Relaxed structures from a DFT study of Co on W's site at the 1/2⟨111⟩ edge dislocation in W (Im-3m)

They can include metastable forms and reference structures, such as a clean host or a free molecule. Learned potentials proposed many of the starting structures, and made any amorphous part.

The defect in the dipole's cell (CoW608), relaxed in PBEsol with the first 429 atoms held:
609
Lattice="39.8148 0 0 0.4843 31.2347 -2.5757 0 0 7.7272" pbc="T T T"
W 19.298 15.622 -1.289
W 0.711 15.689 -1.291
W 3.355 15.82 -1.294
W 16.659 15.759 -1.286
W 6.01 15.929 -1.294
W 14.012 15.882 -1.284
W 8.679 15.984 -1.291
W 11.351 15.967 -1.287
W 3.272 20.339 -1.292
W 16.762 20.297 -1.286
W 5.967 20.417 -1.292
W 11.377 20.444 -1.288
W 14.076 20.389 -1.286
W 8.672 20.455 -1.29
W 3.152 24.807 -1.289
W 16.925 24.777 -1.291
W 5.909 24.88 -1.291
W 8.663 24.918 -1.29
W 11.415 24.911 -1.289
W 14.168 24.861 -1.289
W 19.92 29.047 -1.291
W 40.011 29.091 -1.287
W 3.028 29.21 -1.289
W 17.08 29.177 -1.29
W 5.849 29.31 -1.29
W 14.257 29.289 -1.29
W 8.653 29.368 -1.291
W 11.45 29.361 -1.29
W 5.374 9.097 -0.057
W 7.901 9.272 -0.063
W 0.574 0.068 -0.001
W 17.627 0.074 -0.002
W 3.426 0.197 -0.001
W 14.772 0.211 -0.003
W 6.273 0.311 -0.003
W 11.928 0.324 0
W 9.102 0.365 -0.002
W 26.237 4.12 -0.001
W 29.012 4.095 0
W 31.789 4.123 0.001
W 23.455 4.192 0
W 34.573 4.195 0
W 20.657 4.295 0.002
W 37.372 4.295 -0.003
W 0.37 4.408 -0.006
W 17.84 4.415 0.005
W 3.21 4.536 -0.01
W 14.991 4.553 0.006
W 6.105 4.687 -0.01
W 12.079 4.715 -0.001
W 9.093 4.819 0
W 23.569 8.638 -0.002
W 26.292 8.576 -0.002
W 29.019 8.553 -0.001
W 31.748 8.574 0.001
W 34.474 8.634 0.002
W 20.855 8.729 0.001
W 37.193 8.722 -0.002
W 18.154 8.838 0.008
W 39.901 8.827 -0.008
W 2.76 8.949 -0.023
W 15.489 8.968 0.026
W 10.375 9.293 0.041
W 37.052 13.234 0.002
W 21.007 13.252 -0.003
W 18.364 13.384 -0.001
W 39.701 13.363 0
W 2.523 13.502 -0.004
W 15.731 13.528 0.002
W 5.157 13.643 -0.005
W 7.801 13.742 -0.004
W 13.098 13.666 0.002
W 10.452 13.753 0
W 18.472 17.949 0.001
W 2.43 18.047 -0.005
W 5.097 18.148 -0.005
W 15.82 18.071 0.002
W 7.779 18.21 -0.003
W 10.468 18.217 0
W 13.151 18.166 0.002
W 18.644 22.481 -0.005
W 2.308 22.552 -0.002
W 5.031 22.632 -0.004
W 15.933 22.578 -0.001
W 7.758 22.681 -0.003
W 10.486 22.687 -0.001
W 13.212 22.651 0
W 18.875 26.91 -0.005
W 2.158 26.983 0
W 16.072 27.02 -0.002
W 4.952 27.076 -0.002
W 7.733 27.134 -0.003
W 10.508 27.145 -0.002
W 13.285 27.104 -0.001
W 21.919 31.124 0
W 36.119 31.087 -0.002
W 38.972 31.217 -0.001
W 12.895 9.13 0.063
W 7.845 6.914 1.249
W 25.276 1.925 1.288
W 28.078 1.872 1.288
W 30.875 1.887 1.288
W 22.458 2.027 1.288
W 33.685 1.962 1.288
W 36.509 2.071 1.286
W 19.623 2.152 1.289
W 39.346 2.193 1.285
W 2.385 2.325 1.284
W 16.77 2.29 1.288
W 13.895 2.44 1.286
W 5.261 2.468 1.286
W 8.141 2.579 1.282
W 11.014 2.568 1.288
W 28.098 6.325 1.287
W 30.85 6.332 1.288
W 22.591 6.436 1.289
W 25.346 6.362 1.287
W 33.605 6.383 1.288
W 19.829 6.534 1.292
W 36.365 6.465 1.286
W 17.058 6.646 1.3
W 39.13 6.564 1.281
W 2.091 6.674 1.271
W 4.908 6.789 1.259
W 14.248 6.765 1.31
W 11.331 6.902 1.325
W 25.418 10.831 1.284
W 28.12 10.79 1.286
W 30.826 10.796 1.288
W 33.528 10.847 1.29
W 22.728 10.913 1.284
W 36.219 10.936 1.29
W 20.054 11.022 1.287
W 38.894 11.047 1.287
W 17.401 11.149 1.293
W 1.731 11.175 1.279
W 4.355 11.326 1.27
W 14.775 11.3 1.302
W 6.958 11.479 1.267
W 9.565 11.543 1.288
W 12.173 11.461 1.306
W 20.178 15.576 1.285
W 1.592 15.734 1.284
W 17.539 15.714 1.289
W 14.896 15.844 1.292
W 4.239 15.86 1.281
W 12.24 15.945 1.29
W 6.899 15.955 1.283
W 9.57 15.986 1.287
W 1.483 20.271 1.284
W 17.653 20.261 1.288
W 4.169 20.369 1.283
W 6.868 20.435 1.285
W 12.278 20.431 1.289
W 14.973 20.361 1.29
W 9.574 20.457 1.287
W 1.309 24.746 1.289
W 17.845 24.745 1.283
W 4.072 24.835 1.286
W 15.086 24.836 1.286
W 6.828 24.898 1.285
W 9.58 24.921 1.286
W 12.332 24.899 1.287
W 20.871 29.001 1.285
W 38.115 29.006 1.289
W 1.141 29.131 1.288
W 18.025 29.135 1.285
W 3.97 29.246 1.286
W 6.786 29.336 1.285
W 12.383 29.343 1.285
W 15.196 29.255 1.286
W 9.586 29.374 1.285
W 3.644 8.994 2.544
W 6.228 9.16 2.504
W 8.746 9.3 2.54
W 18.579 0.028 2.575
W 1.525 0.112 2.575
W 4.377 0.238 2.574
W 15.724 0.166 2.573
W 7.218 0.338 2.571
W 12.874 0.291 2.574
W 10.042 0.362 2.574
W 27.163 4.106 2.575
W 29.937 4.099 2.576
W 32.716 4.143 2.576
W 24.384 4.164 2.575
W 35.505 4.226 2.575
W 21.591 4.258 2.577
W 38.308 4.331 2.572
W 1.313 4.449 2.568
W 18.781 4.373 2.579
W 15.946 4.505 2.583
W 4.167 4.583 2.566
W 7.089 4.737 2.574
W 13.058 4.661 2.581
W 10.076 4.81 2.566
W 24.476 8.614 2.573
W 27.2 8.563 2.574
W 29.928 8.555 2.576
W 32.656 8.59 2.577
W 21.758 8.696 2.575
W 35.381 8.661 2.577
W 19.052 8.8 2.581
W 38.098 8.755 2.572
W 0.982 8.865 2.564
W 16.375 8.921 2.593
W 13.754 9.07 2.625
W 11.222 9.255 2.642
W 21.891 13.211 2.572
W 19.244 13.339 2.574
W 37.936 13.276 2.577
W 0.766 13.408 2.574
W 16.608 13.479 2.577
W 3.401 13.55 2.571
W 13.976 13.623 2.578
W 6.037 13.683 2.571
W 11.336 13.732 2.577
W 8.685 13.758 2.573
W 19.353 17.905 2.576
W 0.66 17.966 2.572
W 16.705 18.033 2.577
W 3.317 18.084 2.57
W 14.043 18.138 2.578
W 5.99 18.174 2.571
W 8.675 18.219 2.573
W 11.364 18.205 2.576
W 16.838 22.548 2.574
W 3.215 22.581 2.572
W 14.12 22.63 2.576
W 5.939 22.653 2.572
W 8.667 22.688 2.573
W 11.395 22.68 2.575
W 19.814 26.871 2.57
W 40.102 26.911 2.577
W 3.09 27.016 2.574
W 17.005 26.986 2.572
W 5.88 27.1 2.573
W 8.658 27.144 2.573
W 11.433 27.137 2.574
W 14.212 27.08 2.574
W 22.871 31.078 2.576
W 37.07 31.13 2.574
W 20.015 31.216 2.575
W 3.022 6.712 3.841
W 5.87 6.835 3.829
W 5.223 11.382 3.842
W 7.826 11.514 3.846
W 26.212 1.9 3.864
W 29.01 1.869 3.864
W 31.81 1.906 3.864
W 23.399 1.989 3.863
W 34.625 1.996 3.863
W 20.57 2.109 3.864
W 37.454 2.111 3.861
W 0.48 2.236 3.86
W 17.724 2.243 3.864
W 3.342 2.372 3.86
W 14.856 2.39 3.862
W 6.223 2.512 3.862
W 11.973 2.532 3.86
W 9.099 2.584 3.859
W 26.263 6.345 3.862
W 29.015 6.322 3.863
W 31.768 6.345 3.864
W 23.51 6.408 3.863
W 34.524 6.407 3.863
W 20.75 6.499 3.866
W 37.286 6.497 3.86
W 0.238 6.599 3.854
W 17.984 6.607 3.872
W 15.193 6.724 3.884
W 8.96 6.919 3.85
W 12.319 6.864 3.899
W 26.318 10.813 3.861
W 29.022 10.786 3.862
W 31.728 10.808 3.864
W 23.624 10.882 3.859
W 34.427 10.874 3.866
W 20.943 10.983 3.861
W 37.113 10.971 3.865
W 18.283 11.105 3.866
W 39.78 11.088 3.86
W 2.609 11.222 3.852
W 15.648 11.246 3.874
W 13.041 11.413 3.883
W 10.437 11.53 3.874
W 39.646 15.643 3.862
W 18.419 15.668 3.863
W 2.473 15.778 3.858
W 15.778 15.802 3.867
W 5.124 15.897 3.857
W 13.127 15.916 3.867
W 7.788 15.974 3.86
W 10.46 15.981 3.864
W 18.542 20.222 3.863
W 2.377 20.306 3.859
W 15.868 20.331 3.865
W 5.068 20.395 3.859
W 7.77 20.447 3.861
W 13.178 20.412 3.865
W 10.476 20.453 3.863
W 18.767 24.71 3.857
W 2.231 24.778 3.863
W 16.005 24.808 3.861
W 4.99 24.859 3.861
W 7.746 24.911 3.861
W 10.498 24.919 3.862
W 13.25 24.882 3.862
W 39.063 29.049 3.864
W 18.971 29.092 3.86
W 2.086 29.171 3.863
W 16.137 29.217 3.861
W 4.91 29.28 3.861
W 13.319 29.319 3.861
W 7.72 29.356 3.861
W 10.518 29.371 3.861
W 16.676 0.12 5.149
W 5.325 0.277 5.149
W 13.822 0.253 5.149
W 8.161 0.356 5.148
W 36.438 4.259 5.149
W 39.246 4.369 5.146
W 2.259 4.491 5.142
W 5.133 4.634 5.141
W 11.078 4.768 5.137
W 25.384 8.593 5.149
W 39.001 8.79 5.146
W 1.873 8.905 5.135
W 4.513 9.043 5.108
W 7.064 9.223 5.073
W 22.777 13.173 5.147
W 20.125 13.295 5.148
W 1.645 13.455 5.149
W 4.278 13.598 5.146
W 6.918 13.717 5.147
W 1.544 18.008 5.147
W 4.206 18.118 5.146
W 6.884 18.195 5.147
W 17.742 22.515 5.148
W 4.122 22.608 5.147
W 6.848 22.669 5.148
W 17.939 26.949 5.147
W 6.806 27.119 5.148
W 9.583 27.148 5.149
W 15.141 27.052 5.149
W 39.438 0.025 5.15
W 2.475 0.155 5.151
W 10.984 0.347 5.151
W 25.311 4.14 5.151
W 28.088 4.098 5.151
W 30.863 4.108 5.152
W 22.524 4.224 5.152
W 33.644 4.167 5.151
W 19.72 4.334 5.154
W 16.896 4.459 5.158
W 14.028 4.606 5.156
W 8.095 4.783 5.159
W 28.11 8.556 5.15
W 30.838 8.562 5.152
W 33.565 8.611 5.153
W 22.663 8.666 5.15
W 36.287 8.69 5.151
W 19.952 8.763 5.154
W 17.263 8.878 5.163
W 14.616 9.017 5.187
W 12.057 9.2 5.225
W 9.556 9.3 5.156
W 38.819 13.319 5.152
W 17.486 13.431 5.151
W 14.854 13.577 5.154
W 12.218 13.703 5.154
W 9.568 13.762 5.15
W 17.589 17.992 5.153
W 14.932 18.106 5.154
W 9.572 18.221 5.15
W 12.259 18.189 5.153
W 1.403 22.52 5.151
W 15.027 22.606 5.151
W 9.577 22.69 5.15
W 12.304 22.668 5.151
W 1.223 26.947 5.152
W 4.022 27.047 5.15
W 12.358 27.123 5.15
W 23.822 31.034 5.152
W 20.968 31.17 5.151
W 38.021 31.173 5.15
W 27.145 1.883 6.44
W 29.943 1.875 6.44
W 32.746 1.932 6.439
W 24.338 1.955 6.439
W 35.567 2.032 6.438
W 21.515 2.067 6.44
W 18.675 2.197 6.44
W 38.399 2.151 6.436
W 1.431 2.28 6.436
W 15.814 2.339 6.439
W 4.301 2.42 6.437
W 12.933 2.49 6.436
W 7.182 2.55 6.436
W 10.057 2.582 6.439
W 27.181 6.332 6.438
W 29.933 6.325 6.439
W 24.428 6.383 6.439
W 32.686 6.362 6.44
W 35.444 6.435 6.438
W 21.671 6.467 6.441
W 38.208 6.53 6.435
W 1.163 6.636 6.426
W 18.907 6.569 6.446
W 3.961 6.749 6.413
W 6.849 6.882 6.393
W 27.219 10.799 6.437
W 29.924 10.788 6.439
W 32.629 10.825 6.441
W 21.835 10.947 6.436
W 24.52 10.855 6.435
W 35.324 10.903 6.442
W 38.005 11.008 6.439
W 0.849 11.131 6.433
W 19.167 11.063 6.44
W 16.523 11.196 6.447
W 3.483 11.273 6.424
W 6.089 11.435 6.417
W 8.694 11.537 6.429
W 16.128 6.685 6.456
W 13.293 6.811 6.466
W 10.273 6.922 6.451
W 13.906 11.357 6.457
W 11.304 11.501 6.455
W 29.916 19.697 -1.285
W 27.317 19.766 -1.311
W 32.514 19.802 -1.265
W 24.716 19.909 -1.309
W 35.115 19.966 -1.272
W 22.09 20.057 -1.298
W 37.747 20.113 -1.282
W 0.591 20.235 -1.29
W 19.436 20.184 -1.29
W 28.247 24.299 -1.324
W 25.29 24.443 -1.318
W 34.614 24.487 -1.262
W 22.467 24.559 -1.307
W 37.424 24.605 -1.275
W 0.386 24.713 -1.285
W 19.689 24.672 -1.296
W 28.535 28.649 -1.291
W 31.393 28.667 -1.282
W 25.658 28.76 -1.286
W 34.274 28.805 -1.288
W 22.776 28.909 -1.29
W 37.155 28.959 -1.287
W 31.7 24.321 -1.249
W 26.594 22.072 -0.074
W 29.023 13.026 -0.002
W 31.712 13.047 0.002
W 23.665 13.143 -0.005
W 26.338 13.06 -0.004
W 34.389 13.125 0.004
W 29.033 17.49 0.001
W 31.685 17.516 0.002
W 26.39 17.56 -0.002
W 34.32 17.644 0.006
W 23.755 17.683 -0.005
W 21.119 17.819 -0.002
W 36.953 17.787 0.003
W 39.592 17.924 -0.002
W 29.091 21.937 -0.031
W 24.012 22.24 -0.032
W 34.081 22.193 0.05
W 36.719 22.337 0.018
W 21.348 22.368 -0.013
W 39.406 22.453 0.005
W 30.457 26.4 0.005
W 27.497 26.475 0.006
W 33.431 26.586 0.006
W 24.553 26.65 -0.01
W 36.323 26.747 0.009
W 21.695 26.786 -0.009
W 39.16 26.872 0.003
W 27.612 30.895 -0.002
W 30.433 30.876 0.001
W 24.771 30.994 0
W 33.262 30.955 0.003
W 31.542 21.998 0.125
W 26.25 24.404 1.245
W 25.472 15.338 1.281
W 28.136 15.268 1.285
W 30.807 15.269 1.289
W 33.475 15.343 1.293
W 22.822 15.45 1.283
W 36.124 15.465 1.291
W 38.766 15.598 1.288
W 28.194 19.738 1.286
W 30.781 19.732 1.298
W 25.591 19.865 1.27
W 33.375 19.86 1.317
W 22.971 20.012 1.275
W 35.986 20.021 1.301
W 20.324 20.142 1.284
W 38.63 20.155 1.291
W 29.383 24.213 1.322
W 32.702 24.382 1.335
W 23.401 24.522 1.265
W 35.559 24.528 1.309
W 20.614 24.635 1.277
W 38.352 24.643 1.298
W 29.487 28.64 1.287
W 26.616 28.717 1.287
W 32.351 28.705 1.291
W 23.732 28.861 1.286
W 35.239 28.861 1.288
W 27.531 22.061 2.482
W 24.92 22.198 2.529
W 27.232 13.042 2.572
W 29.919 13.025 2.576
W 24.554 13.11 2.571
W 32.606 13.068 2.579
W 35.279 13.157 2.579
W 27.269 17.524 2.573
W 29.917 17.488 2.576
W 24.632 17.639 2.569
W 32.563 17.557 2.578
W 35.197 17.691 2.58
W 21.997 17.775 2.572
W 37.831 17.834 2.576
Co 29.918 21.756 2.59
W 34.928 22.249 2.611
W 22.254 22.328 2.557
W 19.553 22.443 2.569
W 37.602 22.379 2.588
W 0.495 22.487 2.578
W 28.484 26.425 2.583
W 31.451 26.451 2.575
W 25.519 26.6 2.565
W 34.402 26.646 2.584
W 22.644 26.743 2.566
W 37.273 26.791 2.582
W 28.553 30.878 2.574
W 31.373 30.894 2.579
W 25.721 30.955 2.575
W 34.211 30.994 2.577
W 32.302 22.104 2.667
W 26.455 19.814 3.832
W 23.847 19.965 3.846
W 30.619 24.214 3.849
W 27.208 24.351 3.813
W 24.337 24.484 3.836
W 21.538 24.597 3.848
W 26.358 15.307 3.858
W 29.028 15.26 3.862
W 31.698 15.287 3.866
W 23.704 15.41 3.858
W 34.358 15.381 3.87
W 21.061 15.535 3.861
W 37.005 15.508 3.866
W 29.049 19.715 3.857
W 31.636 19.768 3.867
W 34.239 19.918 3.879
W 21.208 20.101 3.855
W 36.864 20.068 3.872
W 39.515 20.196 3.863
W 33.664 24.446 3.898
W 36.493 24.568 3.88
W 39.276 24.678 3.869
W 30.44 28.646 3.868
W 27.577 28.675 3.861
W 24.693 28.812 3.863
W 33.314 28.755 3.865
W 36.199 28.911 3.864
W 21.82 28.956 3.861
W 28.278 21.965 5.032
W 28.126 13.029 5.149
W 25.445 13.083 5.147
W 28.148 17.494 5.15
W 25.51 17.598 5.144
W 22.876 17.729 5.146
W 25.751 22.139 5.088
W 23.131 22.284 5.125
W 20.453 22.405 5.141
W 29.477 26.391 5.149
W 26.495 26.544 5.149
W 23.595 26.698 5.14
W 20.753 26.829 5.144
W 26.667 30.922 5.15
W 30.816 13.034 5.153
W 33.498 13.093 5.155
W 36.166 13.195 5.155
W 30.8 17.501 5.152
W 33.44 17.601 5.152
W 36.074 17.739 5.155
W 20.238 17.864 5.151
W 38.71 17.879 5.15
W 30.722 21.942 5.213
W 33.224 22.132 5.211
W 35.831 22.293 5.174
W 38.508 22.417 5.158
W 32.436 26.511 5.151
W 35.367 26.699 5.16
W 38.218 26.833 5.156
W 29.492 30.87 5.151
W 32.316 30.92 5.155
W 35.161 31.037 5.152
W 27.246 15.286 6.435
W 29.918 15.256 6.439
W 32.587 15.313 6.443
W 24.587 15.372 6.434
W 35.242 15.421 6.443
W 21.941 15.492 6.435
W 37.886 15.553 6.441
